Relaxed point defects in InAl3Sb4 (Pmm2)

Each is one defect in a periodic cell, named by the atoms that it adds and removes. Nearby atoms may have rearranged, and its site needn't be the most stable one. Unless it was free, the lattice is the bulk crystal's, which may come from another functional.

One interstitial H atom (Al36HIn12Sb48, charge +1), loosely relaxed in r2SCAN+rVV10:
97
Lattice="-8.8257 0 6.2344 8.8257 0 6.2344 0 26.567 0" pbc="T T T"
Al -0.014 21.753 0.061
In 0.005 0.472 0.335
Sb 2.306 26.551 1.734
Sb -2.293 0.001 1.755
In 2.24 2.428 3.138
Al -2.187 6.841 3.124
Al 2.218 6.841 3.125
Al -2.203 11.129 3.115
Al 2.212 11.128 3.116
Al -2.216 15.425 3.114
Al 2.198 15.424 3.116
Al -2.22 19.716 3.129
Al 2.193 19.713 3.127
In -2.179 24.126 3.137
In 2.173 24.128 3.142
In -2.212 2.448 3.152
Sb -4.399 6.815 4.638
Sb 4.431 6.813 4.637
Sb -4.41 11.122 4.648
Sb 0.004 11.119 4.648
Sb 4.42 11.122 4.648
Sb -4.424 15.429 4.646
Sb -0.01 15.432 4.647
Sb 4.406 15.431 4.648
Sb -4.432 19.737 4.641
Sb 4.4 19.743 4.647
Sb -0.012 19.755 4.65
Sb 0.015 6.806 4.65
Sb 0.017 2.413 4.807
Sb -4.403 2.454 4.848
Sb 4.424 2.451 4.846
Sb -4.386 24.138 4.834
Sb 4.386 24.136 4.831
Sb -0.006 24.154 4.85
In -4.36 0.015 6.216
In 4.399 0.012 6.214
Al -8.806 4.73 6.243
Al 0.02 4.659 6.235
Al -8.813 8.99 6.236
Al -4.402 8.97 6.229
Al 0.013 8.967 6.232
Al 4.429 8.969 6.228
Al -4.416 13.275 6.231
Al -0.002 13.275 6.23
Al 4.413 13.275 6.232
Al -4.431 17.579 6.23
Al -0.016 17.587 6.226
Al 4.403 17.582 6.231
Al 8.812 17.553 6.236
Al -4.436 21.872 6.228
Al -0.008 21.894 6.244
Al 4.397 21.879 6.239
In 0.004 0.016 6.258
Al -4.399 4.701 6.261
Al 4.432 4.7 6.259
Sb -2.183 4.718 7.741
Sb 2.221 4.723 7.744
Sb 6.641 4.72 7.746
Sb -2.231 21.825 7.721
Sb 2.198 21.853 7.75
Sb -6.607 4.718 7.751
Sb -6.606 8.979 7.764
Sb -2.195 8.979 7.759
Sb 2.222 8.98 7.759
Sb 6.632 8.979 7.765
Sb -6.62 13.277 7.766
Sb -2.208 13.278 7.762
Sb 2.206 13.28 7.762
Sb 6.619 13.278 7.765
Sb -6.632 17.577 7.767
Sb -2.222 17.577 7.759
Sb 2.192 17.58 7.755
Sb 6.606 17.58 7.767
Sb -6.622 21.84 7.756
Sb 6.593 21.841 7.753
Sb -2.191 0.014 7.949
Sb 2.213 0.025 7.929
Al -2.203 11.129 9.346
Al 2.214 11.13 9.344
Al -2.216 15.424 9.346
Al 2.197 15.428 9.344
Al 2.198 19.715 9.345
In -2.318 24.138 9.29
In 2.298 24.183 9.323
In -2.24 2.431 9.356
In 2.266 2.431 9.352
Al -2.188 6.843 9.351
Al 2.22 6.846 9.354
Al -2.229 19.712 9.35
Sb 0.015 6.847 10.876
Sb 0.007 11.128 10.876
Sb -0.009 15.418 10.879
Sb -0.013 19.689 10.861
Sb -0.022 23.815 10.852
Sb 0.013 2.535 10.982
H -0.141 25.236 11.897
Al 0 13.271 12.467

One interstitial H atom (Al36HIn12Sb48, charge -1), loosely relaxed in r2SCAN+rVV10:
97
Lattice="-8.8257 0 6.2344 8.8257 0 6.2344 0 26.567 0" pbc="T T T"
In -0.009 0.036 0.052
Sb 2.138 4.684 1.544
Sb 2.152 8.964 1.553
Sb -2.232 0.033 1.715
Sb 2.25 26.549 1.651
Al -2.146 6.813 3.004
In 2.216 2.364 3.113
Al 2.14 6.814 3.134
Al -2.289 11.104 3.139
Al 2.203 11.134 3.09
Al -2.207 15.424 3.093
Al 2.207 15.428 3.085
Al -2.206 19.747 3.1
Al 2.208 19.745 3.096
In -2.202 24.186 3.128
In 2.208 24.172 3.114
In -2.319 2.428 3.189
Sb -4.409 6.784 4.373
Sb 4.414 6.792 4.586
Sb -0.02 11.128 4.606
Sb 4.411 11.116 4.63
Sb -4.414 15.416 4.634
Sb 0.005 15.433 4.638
Sb 4.412 15.445 4.63
Sb -4.412 19.774 4.634
Sb 0.003 19.775 4.629
Sb 4.413 19.776 4.634
Sb -0.044 6.791 4.667
Sb -0.017 2.388 4.762
Sb 4.413 2.413 4.807
Sb -4.413 10.911 4.774
Sb -4.411 24.181 4.809
Sb 0.009 24.185 4.817
Sb 4.414 24.15 4.801
Sb -4.413 2.686 4.997
In -4.413 0.117 6.131
In 4.413 -0.002 6.24
Al -0.004 4.609 6.206
Al 4.413 4.673 6.216
Al 4.413 8.933 6.193
Al -0.008 8.981 6.197
Al -4.414 13.196 6.156
Al 0.006 13.26 6.222
Al 4.412 13.278 6.21
Al -4.414 17.591 6.201
Al 0.001 17.605 6.204
Al 4.412 17.606 6.21
Al -4.413 21.934 6.231
Al 0.004 21.93 6.222
Al 4.413 21.923 6.241
In 0.007 0.034 6.288
Al -4.414 5.215 6.509
Al -4.413 8.43 6.458
H -4.416 6.83 7.308
Sb 2.194 4.661 7.695
Sb 6.633 4.657 7.695
Sb 2.197 8.993 7.714
Sb 6.629 8.995 7.713
Sb -6.607 13.281 7.733
Sb -2.22 13.281 7.733
Sb -6.62 17.591 7.745
Sb -2.208 17.591 7.744
Sb -6.623 21.872 7.73
Sb -2.202 21.871 7.729
Sb 2.202 21.88 7.741
Sb 6.623 21.88 7.741
Sb -2.14 4.684 7.775
Sb -2.152 8.963 7.787
Sb 2.219 13.26 7.765
Sb 6.606 13.259 7.764
Sb 2.204 17.591 7.752
Sb 6.62 17.59 7.752
Sb 2.231 0.031 7.948
Sb -2.253 26.549 7.888
Al 2.149 6.814 9.245
In -2.214 2.366 9.346
Al -2.206 11.134 9.325
Al -2.209 15.428 9.319
Al 2.205 15.425 9.328
Al -2.208 19.744 9.33
Al 2.207 19.747 9.335
In -2.203 24.171 9.349
In 2.324 2.427 9.419
Al -2.138 6.813 9.368
Al 2.289 11.104 9.372
In 2.207 24.185 9.362
Sb 0.019 11.129 10.838
Sb 0.044 6.791 10.903
Sb -0.007 15.433 10.872
Sb -0.002 19.775 10.863
Sb 0.02 2.388 10.992
Sb -0.007 24.185 11.051
Al 0.004 4.607 12.44
Al 0.008 8.983 12.431
Al -0.003 17.605 12.439
Al -0.007 13.26 12.456
Al -0.005 21.931 12.456

One interstitial H atom (Al36HIn12Sb48, atomic moments summing to 0.4 μB), loosely relaxed in r2SCAN+rVV10:
97
Lattice="-8.8257 0 6.2344 8.8257 0 6.2344 0 26.567 0" pbc="T T T"
Al 0.007 4.765 0.045
Al 0.004 8.995 0.011
Al -0.005 21.742 0.054
In -0.001 0.309 0.158
Sb -2.234 0.032 1.76
Sb 2.233 0.033 1.758
Al -2.202 6.842 3.148
Al 2.211 6.842 3.149
Al -2.208 11.134 3.121
Al 2.208 11.134 3.121
Al -2.219 15.434 3.108
Al 2.205 15.434 3.109
Al -2.217 19.735 3.112
Al 2.202 19.734 3.113
In 2.201 24.172 3.149
In -2.213 2.434 3.179
In 2.229 2.434 3.178
In -2.198 24.173 3.153
Sb -4.425 15.434 4.643
Sb -0.007 15.434 4.637
Sb 4.412 15.434 4.645
Sb -4.436 19.735 4.618
Sb 4.424 19.735 4.616
Sb -0.008 19.765 4.636
Sb -4.412 6.812 4.665
Sb 0.004 6.806 4.672
Sb 4.422 6.811 4.665
Sb -4.416 11.121 4.654
Sb 0 11.121 4.656
Sb 4.416 11.121 4.654
Sb 0.007 2.424 4.845
Sb -4.408 24.16 4.846
Sb 0.002 24.158 4.842
Sb 4.408 24.163 4.844
Sb -4.413 2.442 4.865
Sb 4.427 2.441 4.865
Al -4.415 8.969 6.242
Al 0.004 8.966 6.243
Al 4.424 8.969 6.242
Al -4.419 13.279 6.226
Al -0.003 13.282 6.226
Al 4.414 13.279 6.227
Al -4.426 17.593 6.221
Al -0.008 17.596 6.206
Al 4.41 17.594 6.221
Al -4.446 21.874 6.205
Al -0.006 21.905 6.244
Al 4.437 21.875 6.202
In -4.411 0.02 6.286
In 0.004 0.009 6.277
In 4.412 0.02 6.288
Al -4.417 4.683 6.281
Al 0.006 4.661 6.272
Al 4.429 4.682 6.28
Sb -2.21 17.576 7.743
Sb 2.194 17.575 7.744
Sb -2.247 21.82 7.695
Sb 2.239 21.816 7.691
Sb -6.616 4.725 7.783
Sb -2.204 4.712 7.767
Sb 2.216 4.712 7.766
Sb 6.628 4.725 7.782
Sb -6.617 8.982 7.782
Sb -2.206 8.977 7.771
Sb 2.214 8.978 7.77
Sb 6.626 8.982 7.782
Sb -6.62 13.281 7.766
Sb -2.211 13.278 7.759
Sb 2.206 13.277 7.76
Sb 6.618 13.28 7.766
Sb -6.627 17.583 7.761
Sb 6.612 17.583 7.761
Sb -6.617 21.868 7.759
Sb 6.606 21.87 7.759
Sb -2.195 0.017 7.964
Sb 2.198 0.016 7.969
Al -2.208 11.13 9.347
Al 2.207 11.129 9.348
Al -2.214 15.43 9.335
Al 2.199 15.429 9.334
Al -2.201 19.718 9.331
Al 2.189 19.718 9.332
In -2.307 24.125 9.283
In 2.313 24.119 9.28
In -2.209 2.426 9.398
In 2.224 2.427 9.4
Al -2.203 6.838 9.367
Al 2.213 6.838 9.367
Sb 0.003 23.601 10.699
Sb 0.005 6.865 10.887
Sb 0 11.128 10.882
Sb -0.006 15.4 10.868
Sb -0.006 19.658 10.876
Sb 0.005 2.586 11.056
H 0.002 25.354 11.571
Al -0.002 13.269 12.465
Al -0.008 17.528 12.462
